Relaxed structures: Hf2S3

Films of Hf2S3 with (11-20) faces were cut to different thicknesses. Each has the bulk's composition, and bare surfaces. The in-plane lattice was held at the bulk's, and all atoms relaxed.

Hf2S3 (R-3), relaxed in PBEsol:
{"group": "R-3", "cell": {"a": 6.071, "c": 18.399}, "sites": [["Hf", "3a", 0, 0, 0], ["Hf", "3b", 0, 0, 0.5], ["Hf", "6c", 0, 0, 0.168], ["S", "18f", 0.0012, 0.6706, 0.415]]}

The (11-20) surface of Hf2S3 (R-3), 6.1 Å film, relaxed in r2SCAN:
20
Lattice="9.4024 0.1137 0 -1.3291 6.9495 0 0 0 18.1014" pbc="T T F"
S -0.162 5.505 6.247
S 3.831 1.214 6.43
S 6.298 3.488 6.428
Hf 1.841 5.978 7.473
Hf 4.032 3.419 7.644
Hf 8.454 3.728 7.64
Hf 6.073 1.32 7.76
S 8.555 1.271 8.356
S 4.407 5.816 8.377
S 1.62 3.545 8.494
S 1.088 6.936 9.607
S 4.884 2.375 9.746
S 7.703 4.779 9.724
Hf 7.366 2.325 10.341
Hf 0.005 0.112 10.457
Hf 3.656 6.867 10.462
Hf 0.867 4.503 10.629
S 7.141 0.157 11.674
S 0.205 2.317 11.672
S 2.869 4.976 11.855

The (11-20) surface of Hf2S3 (R-3), 6.1 Å film, relaxed in PBEsol:
20
Lattice="9.3146 0.0002 0 -1.4003 6.9239 0 0 0 18.1014" pbc="T T F"
S 0.083 5.195 6.041
S 3.721 1.148 6.452
S 6.241 3.455 6.584
Hf 1.851 5.863 7.545
Hf 3.958 3.347 7.609
Hf 8.503 3.588 7.634
Hf 5.941 1.216 7.719
S 8.404 1.133 8.397
S 4.315 5.7 8.505
S 1.612 3.443 8.574
S 2.345 0.019 9.528
S 7.556 4.686 9.597
S 4.867 2.329 9.704
Hf 7.33 2.246 10.382
Hf -0.001 0.115 10.493
Hf 3.369 6.798 10.467
Hf 0.706 4.523 10.557
S 7.031 0.007 11.517
S 0.236 2.314 11.65
S 2.474 5.191 12.06

The (11-20) surface of Hf2S3 (R-3), 9.1 Å film, relaxed in r2SCAN:
30
Lattice="9.4024 0.1137 0 -1.3291 6.9495 0 0 0 21.137" pbc="T T F"
S 0.087 5.318 6.081
S 3.831 1.164 6.445
S 6.425 3.387 6.494
Hf 4.094 3.422 7.516
Hf 8.699 3.745 7.632
Hf 1.901 5.908 7.612
Hf 6.016 1.213 7.779
S 8.467 1.29 8.451
S 1.706 3.446 8.486
S 4.381 5.779 8.47
S 2.349 0.082 9.589
S 4.968 2.442 9.642
S 7.663 4.772 9.559
Hf 0.714 4.635 10.526
Hf 0 0 10.568
Hf 4.701 0.057 10.568
Hf 7.36 2.428 10.611
S 3.106 4.621 11.495
S 5.724 6.981 11.548
S 0.41 2.291 11.578
S 3.692 1.284 12.667
S 6.367 3.617 12.651
S -0.394 5.773 12.686
Hf 2.057 5.85 13.358
Hf 6.172 1.155 13.525
Hf -0.626 3.319 13.505
Hf 3.979 3.641 13.621
S 1.649 3.676 14.643
S 4.243 5.9 14.692
S 7.986 1.745 15.056

The (11-20) surface of Hf2S3 (R-3), 9.1 Å film, relaxed in PBEsol:
30
Lattice="9.3146 0.0002 0 -1.4003 6.9239 0 0 0 21.137" pbc="T T F"
S 0.11 5.212 6.093
S 3.754 1.109 6.524
S 6.321 3.313 6.563
Hf 4.008 3.347 7.578
Hf 8.585 3.598 7.687
Hf 1.829 5.84 7.701
Hf 5.939 1.145 7.832
S 8.384 1.166 8.478
S 1.661 3.38 8.545
S 4.296 5.686 8.495
S 2.321 0.088 9.614
S 7.517 4.65 9.575
S 4.884 2.387 9.675
Hf 0.642 4.605 10.531
Hf 0 0 10.568
Hf 4.657 0 10.568
Hf 7.272 2.319 10.606
S 3.031 4.537 11.462
S 5.593 6.836 11.523
S 0.398 2.274 11.562
S 3.618 1.238 12.642
S 6.253 3.544 12.592
S -0.47 5.758 12.659
Hf 1.975 5.779 13.305
Hf 6.085 1.084 13.436
Hf -0.671 3.326 13.45
Hf 3.906 3.577 13.559
S 1.593 3.611 14.574
S 4.161 5.815 14.613
S 7.804 1.712 15.044

The (11-20) surface of Hf2S3 (R-3), 12.1 Å film, relaxed in r2SCAN:
40
Lattice="9.4024 0.1137 0 -1.3291 6.9495 0 0 0 24.1726" pbc="T T F"
S 0.098 5.294 6.021
S 3.79 1.179 6.417
S 6.395 3.426 6.457
Hf 4.077 3.428 7.496
Hf 1.92 5.892 7.539
Hf 8.667 3.75 7.584
Hf 5.992 1.237 7.706
S 8.437 1.332 8.415
S 4.374 5.813 8.436
S 1.664 3.477 8.494
S 7.698 4.769 9.546
S 2.374 0.038 9.556
S 4.984 2.399 9.613
Hf -0.003 0.052 10.512
Hf 0.713 4.639 10.632
Hf 3.365 6.956 10.628
Hf 7.376 2.446 10.669
S 5.745 6.977 11.517
S 0.384 2.297 11.602
S 3.092 4.618 11.56
S 3.653 1.235 12.571
S -0.384 5.863 12.613
S 6.365 3.618 12.656
Hf 6.063 1.199 13.504
Hf -0.657 3.525 13.545
Hf 1.994 5.842 13.54
Hf 4.039 3.479 13.661
S 8.455 1.247 14.56
S 1.663 3.493 14.617
S 4.412 5.826 14.627
S 2.373 0.055 15.679
S 7.736 4.782 15.736
S 5.002 2.313 15.758
Hf 7.448 2.409 16.466
Hf 0.787 4.589 16.633
Hf 3.443 6.845 16.588
Hf 9.362 0.218 16.677
S 7.044 0.219 17.715
S 0.247 2.353 17.756
S 2.609 5.187 18.152

The (11-20) surface of Hf2S3 (R-3), 12.1 Å film, relaxed in PBEsol:
40
Lattice="9.3146 0.0002 0 -1.4003 6.9239 0 0 0 24.1726" pbc="T T F"
S 0.105 5.216 6.078
S 3.715 1.133 6.534
S 6.292 3.353 6.565
Hf 3.996 3.362 7.602
Hf 8.557 3.614 7.675
Hf 1.843 5.84 7.667
Hf 5.911 1.17 7.805
S 8.348 1.213 8.483
S 4.289 5.72 8.493
S 1.622 3.416 8.575
S 2.346 0.047 9.615
S 7.547 4.644 9.6
S 4.889 2.358 9.684
Hf -0.001 0.042 10.543
Hf 7.274 2.327 10.695
Hf 0.647 4.611 10.661
Hf 3.264 6.891 10.65
S 5.621 6.838 11.543
S 0.368 2.275 11.609
S 3.019 4.544 11.553
S 3.589 1.187 12.564
S 6.251 3.548 12.629
S -0.462 5.842 12.62
Hf 5.998 1.135 13.478
Hf -0.707 3.495 13.523
Hf 1.91 5.775 13.512
Hf 3.958 3.42 13.629
S 8.383 1.104 14.488
S 1.611 3.415 14.558
S 4.324 5.742 14.572
S 2.336 0.046 15.597
S 4.924 2.249 15.689
S 7.582 4.666 15.679
Hf 7.361 2.292 16.367
Hf 0.713 4.546 16.506
Hf 3.315 6.772 16.498
Hf 9.276 0.1 16.571
S 6.979 0.109 17.607
S 0.242 2.33 17.639
S 2.452 5.17 18.095
